Relaxed surfaces of CaAlSi (P-6m2)

Miller indices refer to the conventional cell with roughly a = 4.2 Å, c = 4.4 Å. A slab's termination, or an adsorbate's site, needn't be the most stable one. Unless it was free, the lattice is the bulk crystal's, which may come from another functional.

A (0001) slab (4 Al, 4 Ca and 4 Si atoms), relaxed in r2SCAN with the first 6 atoms held:
12
Lattice="4.1927 0 0 -2.0963 3.631 0 0 0 30.4053" pbc="T T F"
Ca 0 0 11.906
Si 2.096 1.21 14.104
Al 0 2.421 14.104
Ca 0 0 16.302
Si 2.096 1.21 18.499
Al 0 2.421 18.499
Ca 0 0 7.552
Si 2.096 1.21 9.429
Al 0 2.421 9.874
Ca 0 0 20.84
Si 2.096 1.21 22.875
Al 0 2.421 23.186

A (10-11) slab (6 Al, 6 Ca and 6 Si atoms), relaxed in r2SCAN with the first 6 atoms held:
18
Lattice="4.1927 0 0 2.0963 5.7015 0 0 0 29.9503" pbc="T T F"
Al 4.193 2.001 13.109
Ca 2.096 4.466 13.575
Si 2.096 1.23 14.042
Al 4.193 5.39 15.908
Ca 4.193 2.154 16.375
Si 2.096 4.619 16.841
Al 2.096 1.223 7.531
Ca 4.193 3.515 7.928
Si 4.193 0.202 8.423
Al 2.096 4.303 10.278
Ca 2.096 1.053 10.776
Si 4.193 3.561 11.275
Al 2.096 3.031 18.668
Ca 4.193 5.554 19.174
Si 4.193 2.341 19.676
Al 4.193 0.734 21.536
Ca 2.096 3.29 22.033
Si 4.193 5.569 22.362

A (11-22) slab (20 Al, 20 Ca and 20 Si atoms), relaxed in r2SCAN with the first 30 atoms held:
60
Lattice="6.0747 0 0 0 14.5238 0 0 0 30.1897" pbc="T T F"
Si 4.771 2.421 12.061
Ca 1.734 3.631 12.061
Al 4.771 4.841 12.061
Si 4.771 9.683 12.061
Ca 1.734 10.893 12.061
Al 4.771 12.103 12.061
Ca 0.287 0 13.578
Al 3.325 1.21 13.578
Si 3.325 6.052 13.578
Ca 0.287 7.262 13.578
Al 3.325 8.472 13.578
Si 3.325 13.314 13.578
Si 1.878 2.421 15.095
Ca 4.915 3.631 15.095
Al 1.878 4.841 15.095
Si 1.878 9.683 15.095
Ca 4.915 10.893 15.095
Al 1.878 12.103 15.095
Ca 3.468 0 16.612
Al 0.431 1.21 16.612
Si 0.431 6.052 16.612
Ca 3.468 7.262 16.612
Al 0.431 8.472 16.612
Si 0.431 13.314 16.612
Si 5.059 2.421 18.129
Ca 2.021 3.631 18.129
Al 5.059 4.841 18.129
Si 5.059 9.683 18.129
Ca 2.021 10.893 18.129
Al 5.059 12.103 18.129
Ca 0.043 -0.001 7.597
Al 3.252 1.26 7.64
Si 3.192 13.364 7.668
Ca 4.591 10.92 8.932
Si 1.567 2.465 9.016
Ca 4.691 3.672 8.975
Al 1.798 4.913 9.037
Al 1.649 12.078 9.032
Si 1.704 9.674 9.062
Ca 3.183 7.319 10.439
Si 0.141 6.035 10.508
Al 0.214 8.496 10.524
Ca 3.163 0.019 10.579
Al 0.174 1.224 10.567
Si 0.146 13.309 10.556
Ca 0.592 0.019 19.611
Al 3.581 1.224 19.622
Si 3.609 13.309 19.634
Si 3.614 6.035 19.681
Al 3.542 8.496 19.666
Ca 0.572 7.319 19.751
Si 2.051 9.674 21.127
Si 2.188 2.465 21.173
Ca 5.139 3.672 21.215
Al 1.957 4.913 21.153
Al 2.106 12.078 21.158
Ca 5.239 10.92 21.257
Al 0.504 1.26 22.549
Si 0.564 13.364 22.521
Ca 3.712 -0.001 22.592

A (10-12) slab (8 Al, 8 Ca and 8 Si atoms), relaxed in r2SCAN with the first 10 atoms held:
24
Lattice="4.1927 0 0 0 8.4887 0 0 0 29.4353" pbc="T T F"
Al 0 5.485 11.897
Si 2.096 4.45 12.524
Ca 2.096 7.659 13.151
Al 2.096 2.379 13.778
Si 0 1.344 14.404
Ca 0 4.553 15.031
Al 0 7.762 15.658
Si 2.096 6.726 16.285
Ca 2.096 1.446 16.911
Al 2.096 4.655 17.538
Ca 0 0.156 7.748
Al 0 3.493 8.167
Si 2.096 2.216 8.66
Ca 2.096 5.409 9.429
Al 2.096 0.102 9.98
Si 0 7.577 10.694
Ca 0 2.273 11.233
Si 0 3.646 18.188
Ca 0 6.939 18.827
Al 0 1.595 19.469
Si 2.096 0.619 20.115
Ca 2.096 3.828 20.835
Al 2.096 7 21.402
Si 0 5.766 21.647
